Relaxed structures: amorphous Al0.5Y0.5O0.91N0.39 on 4H-SiC

The learned potential PET-MAD made the insulator by melting and quenching. DFT then relaxed each cell, the stacks only partly.

A periodic stack with two interfaces, and hydrogen caps where the channel is cut (Al24C120H24N22O51Si120Y24), relaxed in r2SCAN:
385
Lattice="9.2284 5.328 0 -9.2284 5.328 0 0 0 46.1985" pbc="T T T"
Si -1.52 2.641 -0.001
Si -6.219 5.29 0.02
Si 4.593 7.968 0.039
Si 0.011 10.582 0.048
Si 1.544 2.655 0.053
Si 6.146 5.322 0.067
C 0.005 1.743 0.611
C -3.071 1.788 0.622
C -4.614 4.44 0.57
C -1.509 4.404 0.614
C 1.525 4.434 0.596
C 4.62 4.402 0.601
C -6.159 7.08 0.607
C -3.084 7.083 0.585
C -0.012 7.087 0.617
C 3.076 7.069 0.641
C 1.528 9.711 0.674
C -1.551 9.754 0.663
Si -3.074 1.781 2.523
Si 0.001 1.77 2.521
Si -4.615 4.444 2.498
Si -1.529 4.434 2.512
Si 1.535 4.444 2.502
Si 4.615 4.426 2.493
Si -6.148 7.101 2.501
Si -3.081 7.106 2.482
Si -0.003 7.1 2.501
Si 3.074 7.093 2.516
Si -1.54 9.759 2.527
Si 1.535 9.754 2.535
C -1.538 0.888 3.142
C 1.538 0.888 3.142
C -6.152 3.552 3.142
C -3.076 3.552 3.142
C 0 3.552 3.142
C 3.076 3.552 3.142
C 6.152 3.552 3.142
C -4.614 6.216 3.142
C -1.538 6.216 3.142
C 1.538 6.216 3.142
C 4.614 6.216 3.142
C 0 8.88 3.142
Si -1.538 0.888 5.036
Si 1.538 0.888 5.036
Si -6.152 3.552 5.036
Si -3.076 3.552 5.036
Si 0 3.552 5.036
Si 3.076 3.552 5.036
Si 6.152 3.552 5.036
Si -4.614 6.216 5.036
Si -1.538 6.216 5.036
Si 1.538 6.216 5.036
Si 4.614 6.216 5.036
Si 0 8.88 5.036
C -3.076 1.776 5.666
C 0 1.776 5.666
C 3.076 1.776 5.666
C -7.69 4.44 5.666
C -4.614 4.44 5.666
C -1.538 4.44 5.666
C 1.538 4.44 5.666
C 4.614 4.44 5.666
C 7.69 4.44 5.666
C -3.076 7.104 5.666
C 0 7.104 5.666
C 3.076 7.104 5.666
Si -3.076 1.776 7.554
Si 0 1.776 7.554
Si 3.076 1.776 7.554
Si -7.69 4.44 7.554
Si -4.614 4.44 7.554
Si -1.538 4.44 7.554
Si 1.538 4.44 7.554
Si 4.614 4.44 7.554
Si 7.69 4.44 7.554
Si -3.076 7.104 7.554
Si 0 7.104 7.554
Si 3.076 7.104 7.554
C 0 0 8.178
C -4.614 2.664 8.178
C -1.538 2.664 8.178
C 1.538 2.664 8.178
C 4.614 2.664 8.178
C -6.152 5.328 8.178
C -3.076 5.328 8.178
C 0 5.328 8.178
C 3.076 5.328 8.178
C 6.152 5.328 8.178
C -1.538 7.992 8.178
C 1.538 7.992 8.178
Si 0 0 10.071
Si -4.614 2.664 10.071
Si -1.538 2.664 10.071
Si 1.538 2.664 10.071
Si 4.614 2.664 10.071
Si -6.152 5.328 10.071
Si -3.076 5.328 10.071
Si 0 5.328 10.071
Si 3.076 5.328 10.071
Si 6.152 5.328 10.071
Si -1.538 7.992 10.071
Si 1.538 7.992 10.071
C -3.076 1.776 10.702
C 0 1.776 10.702
C 3.076 1.776 10.702
C -7.69 4.44 10.702
C -4.614 4.44 10.702
C -1.538 4.44 10.702
C 1.538 4.44 10.702
C 4.614 4.44 10.702
C 7.69 4.44 10.702
C -3.076 7.104 10.702
C 0 7.104 10.702
C 3.076 7.104 10.702
H -3.076 1.776 11.772
H 0 1.776 11.772
H 3.076 1.776 11.772
H -7.69 4.44 11.772
H -4.614 4.44 11.772
H -1.538 4.44 11.772
H 1.538 4.44 11.772
H 4.614 4.44 11.772
H 7.69 4.44 11.772
H -3.076 7.104 11.772
H 0 7.104 11.772
H 3.076 7.104 11.772
H -3.076 1.776 15.632
H 0 1.776 15.632
H 3.076 1.776 15.632
H -7.69 4.44 15.632
H -4.614 4.44 15.632
H -1.538 4.44 15.632
H 1.538 4.44 15.632
H 4.614 4.44 15.632
H 7.69 4.44 15.632
H -3.076 7.104 15.632
H 0 7.104 15.632
H 3.076 7.104 15.632
C -3.076 1.776 16.702
C 0 1.776 16.702
C 3.076 1.776 16.702
C -7.69 4.44 16.702
C -4.614 4.44 16.702
C -1.538 4.44 16.702
C 1.538 4.44 16.702
C 4.614 4.44 16.702
C 7.69 4.44 16.702
C -3.076 7.104 16.702
C 0 7.104 16.702
C 3.076 7.104 16.702
Si 0 0 17.333
Si -4.614 2.664 17.333
Si -1.538 2.664 17.333
Si 1.538 2.664 17.333
Si 4.614 2.664 17.333
Si -6.152 5.328 17.333
Si -3.076 5.328 17.333
Si 0 5.328 17.333
Si 3.076 5.328 17.333
Si 6.152 5.328 17.333
Si -1.538 7.992 17.333
Si 1.538 7.992 17.333
C 0 0 19.227
C -4.614 2.664 19.227
C -1.538 2.664 19.227
C 1.538 2.664 19.227
C 4.614 2.664 19.227
C -6.152 5.328 19.227
C -3.076 5.328 19.227
C 0 5.328 19.227
C 3.076 5.328 19.227
C 6.152 5.328 19.227
C -1.538 7.992 19.227
C 1.538 7.992 19.227
Si -3.076 1.776 19.85
Si 0 1.776 19.85
Si 3.076 1.776 19.85
Si -7.69 4.44 19.85
Si -4.614 4.44 19.85
Si -1.538 4.44 19.85
Si 1.538 4.44 19.85
Si 4.614 4.44 19.85
Si 7.69 4.44 19.85
Si -3.076 7.104 19.85
Si 0 7.104 19.85
Si 3.076 7.104 19.85
C -3.076 1.776 21.738
C 0 1.776 21.738
C 3.076 1.776 21.738
C -7.69 4.44 21.738
C -4.614 4.44 21.738
C -1.538 4.44 21.738
C 1.538 4.44 21.738
C 4.614 4.44 21.738
C 7.69 4.44 21.738
C -3.076 7.104 21.738
C 0 7.104 21.738
C 3.076 7.104 21.738
Si -1.538 0.888 22.369
Si 1.538 0.888 22.369
Si -6.152 3.552 22.369
Si -3.076 3.552 22.369
Si 0 3.552 22.369
Si 3.076 3.552 22.369
Si 6.152 3.552 22.369
Si -4.614 6.216 22.369
Si -1.538 6.216 22.369
Si 1.538 6.216 22.369
Si 4.614 6.216 22.369
Si 0 8.88 22.369
C -1.538 0.888 24.262
C 1.538 0.888 24.262
C -6.152 3.552 24.262
C -3.076 3.552 24.262
C 0 3.552 24.262
C 3.076 3.552 24.262
C 6.152 3.552 24.262
C -4.614 6.216 24.262
C -1.538 6.216 24.262
C 1.538 6.216 24.262
C 4.614 6.216 24.262
C 0 8.88 24.262
Si -3.071 1.78 24.889
Si -0.001 1.779 24.893
Si -7.689 4.442 24.913
Si -4.608 4.444 24.911
Si -1.543 4.439 24.906
Si 1.531 4.443 24.869
Si 4.617 4.444 24.875
Si 7.694 4.448 24.907
Si -6.154 7.1 24.889
Si -3.085 7.104 24.919
Si 0.004 7.101 24.897
Si 3.074 7.111 24.869
C 1.527 4.462 26.731
C 3.076 7.132 26.747
C -3.067 1.791 26.771
C 0.001 1.795 26.795
C 3.059 1.781 26.774
C -7.684 4.454 26.825
C -4.604 4.457 26.804
C -1.541 4.45 26.788
C 4.608 4.47 26.756
C 7.699 4.472 26.819
C 0.01 7.107 26.789
C -3.104 7.132 26.863
Si 3.053 5.365 27.296
Si 0.026 0.037 27.44
Si -4.614 2.675 27.358
Si -1.534 2.682 27.433
Si 1.534 2.699 27.359
Si 4.543 2.716 27.373
Si -0.003 5.325 27.431
Si 6.136 5.351 27.427
Si -1.517 8.011 27.384
Si 1.553 7.996 27.41
Si -6.132 5.341 27.482
Si -3.062 5.322 27.522
O 2.962 5.324 28.942
O 1.553 2.8 29.011
O 4.653 7.883 29.012
O -1.454 8.041 29.02
O 0.101 0.141 29.12
O 4.314 2.893 29.061
O -0.049 5.222 29.059
O -6.036 5.349 29.092
O 6.062 5.459 29.062
O 1.615 7.943 29.064
N -1.528 2.643 29.209
N -2.957 5.306 29.247
Al 2.886 3.746 29.76
Al 6.134 7.034 29.838
Al -1.406 4.452 29.913
Al -0.127 1.67 30.096
Y -3.241 7.388 30.212
Y 0.048 8.788 30.382
Y -4.764 4.485 30.588
Y 2.797 6.846 30.616
O -1.492 0.894 31.242
O -4.002 2.339 31.321
O 3.062 4.6 31.344
O 1.03 2.158 31.366
O -1.894 8.479 31.617
N -1.139 4.295 31.757
O -6.682 4.033 31.893
N 0.862 7.064 31.896
N -3.785 6.04 31.951
Al 7.43 4.76 32.37
Y 1.04 4.249 32.504
Y -2.301 2.453 32.659
O 0.034 9.867 32.729
Y -7.521 6.093 32.846
Y -1.448 6.365 32.755
Al 1.331 8.516 32.965
Al 4.261 4.692 33.114
O 3.98 2.974 33.277
N 6.004 5.359 33.345
Al -4.415 6.766 33.486
O 0.881 2.597 34.082
N 2.877 5.325 34.156
N -5.84 5.988 34.422
N -0.188 5.607 34.484
O -2.976 7.122 34.564
Al 1.504 6.437 34.693
N 1.855 8.298 34.707
O -2.336 2.632 34.837
Y -5.369 3.93 34.998
Y 2.779 2.732 35.304
Y -0.493 3.609 35.526
Y 6.344 5.862 35.691
Al 3.478 5.555 35.971
Al -3.419 8.2 35.971
N 4.45 4.023 36.234
O -1.909 9.121 36.176
Y -1.024 6.886 36.342
N 1.828 6.216 36.544
O 4.513 6.869 36.585
O 1.381 3.381 36.941
O -5.508 4.29 37.073
O -0.746 4.881 37.332
O -3.098 7.028 37.288
Y 2.087 8.182 37.489
Al 1.07 5.025 37.602
O 6.95 6.066 37.797
O -0.066 8.007 38.04
Y -4.268 5.534 38.422
Y -1.847 9.329 38.51
Y 5.341 6.604 39.005
O -5.881 6.637 39.197
N 1.241 5.287 39.396
Y 2.924 3.531 39.493
Y -0.564 3.908 39.495
O 5.018 4.562 39.76
N -2.438 5.049 39.839
O 2.051 8.582 39.79
O 1.023 2.481 39.949
O -0.388 10.365 39.858
O -4.624 3.377 39.965
Y -7.539 5.653 40.325
Y 0.259 7.423 40.295
O -1.962 7.977 40.299
N -2.372 1.954 40.676
Al -3.07 3.639 40.778
Al -2.398 6.428 40.993
Al -1.095 0.698 41.143
Al 3.258 8.486 41.092
O -3.965 6.792 41.626
Al 1.096 2.909 41.701
Y 5.31 3.577 41.762
N 2.888 3.397 41.877
N 0.448 1.199 42.149
O -0.301 3.871 42.087
O -6.402 4.566 42.096
O 3.715 7.177 42.18
O 7.082 5.064 42.299
O -1.157 6.289 42.282
O 0.5 8.454 42.291
O -3.068 4.016 42.497
Y 6.005 7.131 43.072
Al -1.401 4.713 43.262
Y -4.652 5.737 43.355
Al 1.5 9.583 43.491
Al -0.154 7.257 43.573
Al 2.995 3.552 43.728
Al 3.048 6.948 43.838
Al 0.148 1.636 43.878
Al 7.67 4.487 43.902
N -4.797 7.877 44.332
N 3.075 5.25 44.436
N 1.569 7.891 44.445
O -1.37 2.578 44.468
O 1.48 2.673 44.544
O -0.171 5.479 44.481
N -1.498 8.12 44.453
N 0.048 10.568 44.5
O -6.415 5.168 44.581
O -2.841 5.235 44.561
O 6.313 5.429 44.624
O 4.503 7.829 44.582
Si -4.616 7.952 46.038
Si 3.093 5.286 46.149
Si -1.557 7.984 46.142
Si -3.019 5.312 46.192
Si -0.011 5.34 46.15
Si 1.537 7.944 46.191

A periodic stack with two interfaces, and hydrogen caps where the channel is cut (Al24C120H24N22O51Si120Y24), relaxed in r2SCAN:
385
Lattice="9.2284 5.328 0 -9.2284 5.328 0 0 0 46.581" pbc="T T T"
Si -0.044 0.04 0.033
Si 0.03 5.307 -0.003
Si 3.036 5.319 0.069
Si 1.494 7.994 0.338
C -3.109 1.813 0.58
C -0.036 1.797 0.643
C 3.065 1.778 0.578
C -4.632 4.429 0.608
C 1.53 4.416 0.646
C 7.673 4.443 0.6
C -7.718 4.46 0.617
C -1.552 4.466 0.56
C -3.106 7.136 0.602
C -0.032 7.086 0.623
C 3.057 7.113 0.608
C 4.608 4.506 0.652
Si -3.08 1.787 2.484
Si -0.01 1.784 2.509
Si -4.609 4.439 2.494
Si -1.54 4.441 2.483
Si 1.537 4.425 2.52
Si 4.617 4.447 2.519
Si 7.678 4.44 2.493
Si -6.149 7.105 2.479
Si -3.085 7.113 2.48
Si -0.012 7.097 2.541
Si 3.081 7.103 2.544
Si -7.695 4.448 2.551
C -1.538 0.888 3.142
C 1.538 0.888 3.142
C -6.152 3.552 3.142
C -3.076 3.552 3.142
C 0 3.552 3.142
C 3.076 3.552 3.142
C 6.152 3.552 3.142
C -4.614 6.216 3.142
C -1.538 6.216 3.142
C 1.538 6.216 3.142
C 4.614 6.216 3.142
C 0 8.88 3.142
Si -1.538 0.888 5.036
Si 1.538 0.888 5.036
Si -6.152 3.552 5.036
Si -3.076 3.552 5.036
Si 0 3.552 5.036
Si 3.076 3.552 5.036
Si 6.152 3.552 5.036
Si -4.614 6.216 5.036
Si -1.538 6.216 5.036
Si 1.538 6.216 5.036
Si 4.614 6.216 5.036
Si 0 8.88 5.036
C -3.076 1.776 5.666
C 0 1.776 5.666
C 3.076 1.776 5.666
C -7.69 4.44 5.666
C -4.614 4.44 5.666
C -1.538 4.44 5.666
C 1.538 4.44 5.666
C 4.614 4.44 5.666
C 7.69 4.44 5.666
C -3.076 7.104 5.666
C 0 7.104 5.666
C 3.076 7.104 5.666
Si -3.076 1.776 7.554
Si 0 1.776 7.554
Si 3.076 1.776 7.554
Si -7.69 4.44 7.554
Si -4.614 4.44 7.554
Si -1.538 4.44 7.554
Si 1.538 4.44 7.554
Si 4.614 4.44 7.554
Si 7.69 4.44 7.554
Si -3.076 7.104 7.554
Si 0 7.104 7.554
Si 3.076 7.104 7.554
C 0 0 8.178
C -4.614 2.664 8.178
C -1.538 2.664 8.178
C 1.538 2.664 8.178
C 4.614 2.664 8.178
C -6.152 5.328 8.178
C -3.076 5.328 8.178
C 0 5.328 8.178
C 3.076 5.328 8.178
C 6.152 5.328 8.178
C -1.538 7.992 8.178
C 1.538 7.992 8.178
Si 0 0 10.071
Si -4.614 2.664 10.071
Si -1.538 2.664 10.071
Si 1.538 2.664 10.071
Si 4.614 2.664 10.071
Si -6.152 5.328 10.071
Si -3.076 5.328 10.071
Si 0 5.328 10.071
Si 3.076 5.328 10.071
Si 6.152 5.328 10.071
Si -1.538 7.992 10.071
Si 1.538 7.992 10.071
C -3.076 1.776 10.702
C 0 1.776 10.702
C 3.076 1.776 10.702
C -7.69 4.44 10.702
C -4.614 4.44 10.702
C -1.538 4.44 10.702
C 1.538 4.44 10.702
C 4.614 4.44 10.702
C 7.69 4.44 10.702
C -3.076 7.104 10.702
C 0 7.104 10.702
C 3.076 7.104 10.702
H -3.076 1.776 11.772
H 0 1.776 11.772
H 3.076 1.776 11.772
H -7.69 4.44 11.772
H -4.614 4.44 11.772
H -1.538 4.44 11.772
H 1.538 4.44 11.772
H 4.614 4.44 11.772
H 7.69 4.44 11.772
H -3.076 7.104 11.772
H 0 7.104 11.772
H 3.076 7.104 11.772
H -3.076 1.776 15.632
H 0 1.776 15.632
H 3.076 1.776 15.632
H -7.69 4.44 15.632
H -4.614 4.44 15.632
H -1.538 4.44 15.632
H 1.538 4.44 15.632
H 4.614 4.44 15.632
H 7.69 4.44 15.632
H -3.076 7.104 15.632
H 0 7.104 15.632
H 3.076 7.104 15.632
C -3.076 1.776 16.702
C 0 1.776 16.702
C 3.076 1.776 16.702
C -7.69 4.44 16.702
C -4.614 4.44 16.702
C -1.538 4.44 16.702
C 1.538 4.44 16.702
C 4.614 4.44 16.702
C 7.69 4.44 16.702
C -3.076 7.104 16.702
C 0 7.104 16.702
C 3.076 7.104 16.702
Si 0 0 17.333
Si -4.614 2.664 17.333
Si -1.538 2.664 17.333
Si 1.538 2.664 17.333
Si 4.614 2.664 17.333
Si -6.152 5.328 17.333
Si -3.076 5.328 17.333
Si 0 5.328 17.333
Si 3.076 5.328 17.333
Si 6.152 5.328 17.333
Si -1.538 7.992 17.333
Si 1.538 7.992 17.333
C 0 0 19.227
C -4.614 2.664 19.227
C -1.538 2.664 19.227
C 1.538 2.664 19.227
C 4.614 2.664 19.227
C -6.152 5.328 19.227
C -3.076 5.328 19.227
C 0 5.328 19.227
C 3.076 5.328 19.227
C 6.152 5.328 19.227
C -1.538 7.992 19.227
C 1.538 7.992 19.227
Si -3.076 1.776 19.85
Si 0 1.776 19.85
Si 3.076 1.776 19.85
Si -7.69 4.44 19.85
Si -4.614 4.44 19.85
Si -1.538 4.44 19.85
Si 1.538 4.44 19.85
Si 4.614 4.44 19.85
Si 7.69 4.44 19.85
Si -3.076 7.104 19.85
Si 0 7.104 19.85
Si 3.076 7.104 19.85
C -3.076 1.776 21.738
C 0 1.776 21.738
C 3.076 1.776 21.738
C -7.69 4.44 21.738
C -4.614 4.44 21.738
C -1.538 4.44 21.738
C 1.538 4.44 21.738
C 4.614 4.44 21.738
C 7.69 4.44 21.738
C -3.076 7.104 21.738
C 0 7.104 21.738
C 3.076 7.104 21.738
Si -1.538 0.888 22.369
Si 1.538 0.888 22.369
Si -6.152 3.552 22.369
Si -3.076 3.552 22.369
Si 0 3.552 22.369
Si 3.076 3.552 22.369
Si 6.152 3.552 22.369
Si -4.614 6.216 22.369
Si -1.538 6.216 22.369
Si 1.538 6.216 22.369
Si 4.614 6.216 22.369
Si 0 8.88 22.369
C -1.538 0.888 24.262
C 1.538 0.888 24.262
C -6.152 3.552 24.262
C -3.076 3.552 24.262
C 0 3.552 24.262
C 3.076 3.552 24.262
C 6.152 3.552 24.262
C -4.614 6.216 24.262
C -1.538 6.216 24.262
C 1.538 6.216 24.262
C 4.614 6.216 24.262
C 0 8.88 24.262
Si -3.068 1.774 24.888
Si 0.014 1.781 24.915
Si -7.685 4.441 24.918
Si -4.621 4.437 24.901
Si -1.527 4.431 24.87
Si 1.545 4.441 24.92
Si 4.607 4.434 24.904
Si -6.146 7.095 24.921
Si -3.071 7.101 24.868
Si 0.002 7.095 24.886
Si 3.068 7.102 24.914
Si -1.538 9.767 24.871
C -1.501 4.405 26.746
C -3.042 7.077 26.738
C -1.531 9.761 26.741
C -3.043 1.762 26.783
C 0.057 1.789 26.84
C -7.685 4.438 26.835
C -4.606 4.423 26.799
C 1.561 4.439 26.827
C 4.612 4.416 26.806
C -6.11 7.068 26.828
C 0.002 7.076 26.766
C 3.065 7.106 26.81
Si -3.04 5.295 27.296
Si 6.16 5.305 27.331
Si -0.011 0.012 27.392
Si -1.498 2.644 27.403
Si 0.015 5.309 27.399
Si -4.555 7.941 27.402
Si -1.522 7.976 27.366
Si 1.506 7.98 27.427
Si 4.624 7.973 27.414
Si 1.638 2.675 27.518
Si -6.13 5.297 27.524
Si 3.077 5.342 27.517
O -2.86 5.214 28.927
O 6.071 5.283 29.037
O 9.037 5.309 29.03
O 4.68 7.82 29.014
O -1.523 8.107 29.003
O -1.455 2.739 29.095
O 1.89 2.763 29.116
O -0.103 5.26 29.086
O -4.31 7.869 29.052
O 1.218 7.981 29.063
O -6.049 5.24 29.162
N 3.124 5.397 29.253
Al -1.517 4.396 29.772
Al 4.7 6.293 29.863
Al -0.077 9.062 29.895
Al 5.956 3.687 30.019
Al 2.909 3.691 30.276
Y -4.06 5.841 30.619
Y 1.376 6.242 30.599
Y -1.467 1.065 30.741
Al -6.624 4.967 30.899
O -1.739 9.379 30.951
N 4.521 3.972 31.211
N 1.031 9.505 31.327
O -2.067 4.519 31.392
O -5.139 4.097 31.463
O 1.629 4.208 31.487
O -6.008 6.574 31.548
N 5.632 6.673 31.456
O -0.131 6.966 32.041
O -2.888 7.082 32.179
Al -1.462 8.117 32.209
Al -4.52 2.721 32.366
O -0.156 1.199 32.512
Al 4.689 5.36 32.458
O 3.297 6.779 32.608
Al 0.51 10.23 32.923
Y 0.88 2.965 33.17
Y -4.837 7.771 33.205
O -1.062 9.354 33.398
Y -2.204 5.281 33.552
Y 1.283 7.465 33.807
O -3.788 3.382 33.88
N 5.205 4.449 33.989
N 1.618 9.696 34.336
O 2.603 2.682 34.399
O -0.649 3.911 34.386
Al 6.968 4.599 34.605
O -4.113 6.048 34.553
O -0.741 6.824 34.828
O 2.111 6.147 35.297
Y -5.516 4.22 35.444
O 6.577 6.1 35.44
Y -2.345 2.869 35.771
Al -8.506 4.999 35.902
Y 4.211 5.519 35.897
Al 2.56 2.156 36.109
Y 0.33 5.173 36.088
N -0.994 9.607 36.105
N 0.855 1.49 36.303
Al -3.677 6.206 36.307
Al -1.164 7.787 36.367
O 4.582 7.77 36.545
O -2.937 7.75 36.578
N -2.442 4.892 36.663
O 3.087 3.696 36.933
N -5.47 6.261 36.984
Al 7.171 5.464 37.071
O 1.854 9.524 37.074
N -0.131 6.911 37.62
Al 0.181 2.103 37.947
N 5.581 5.013 37.85
N -1.664 1.699 38.012
N 0.471 3.977 38.153
Al -6.765 5.471 38.229
Y 4.951 2.941 38.386
Al 2.267 4.26 38.449
Y 1.754 7.77 38.492
Y -1.411 5.395 38.6
O 2.954 5.972 38.622
Y 5.301 7.04 38.648
O -5.862 4.274 39.247
N 1.059 0.995 39.276
N -3.093 6.633 39.601
N 3.145 3.483 39.907
Y 8.069 5.791 40.29
Y -4.589 5.258 40.675
O 6.05 6.729 40.688
O 1.824 7.328 40.702
Al -2.191 7.359 41.005
Y 1.753 2.19 41.106
Y 3.104 5.423 41.056
N -1.151 8.938 41.155
Al 0.359 7.796 41.504
O -0.719 6.362 41.584
O -6.176 5.964 42.075
O -4.323 3.704 42.222
N -0.715 1.294 42.432
O 1.788 4.294 42.431
O -3.221 6.771 42.358
O 4.591 5.529 42.709
Y -3.147 1.912 42.825
O 0.952 8.485 43.04
Y -6.199 3.7 43.335
Y -0.962 9.584 43.415
Y -1.493 6.059 43.663
Y -4.829 6.583 43.752
Al -0.125 1.792 44.106
Al 1.596 4.339 44.148
Al 4.593 4.729 44.241
N 1.344 2.672 44.797
N -1.423 7.909 44.794
O 4.392 7.937 44.834
O -1.561 2.606 44.869
N 4.541 3.044 44.858
O -6.172 5.19 44.941
O 0.231 5.288 44.917
O -3.204 5.405 44.916
O 6.111 5.413 44.9
O -0.015 0.189 44.985
O 2.977 5.272 44.968
Si 1.503 2.631 46.499
Si -1.573 2.681 46.52
Si 4.597 2.755 46.519
Si -1.571 7.996 46.451
Si 4.58 8.01 46.455
Si -6.151 5.322 46.569
Si -3.124 5.366 46.55
Si 6.16 5.37 46.565
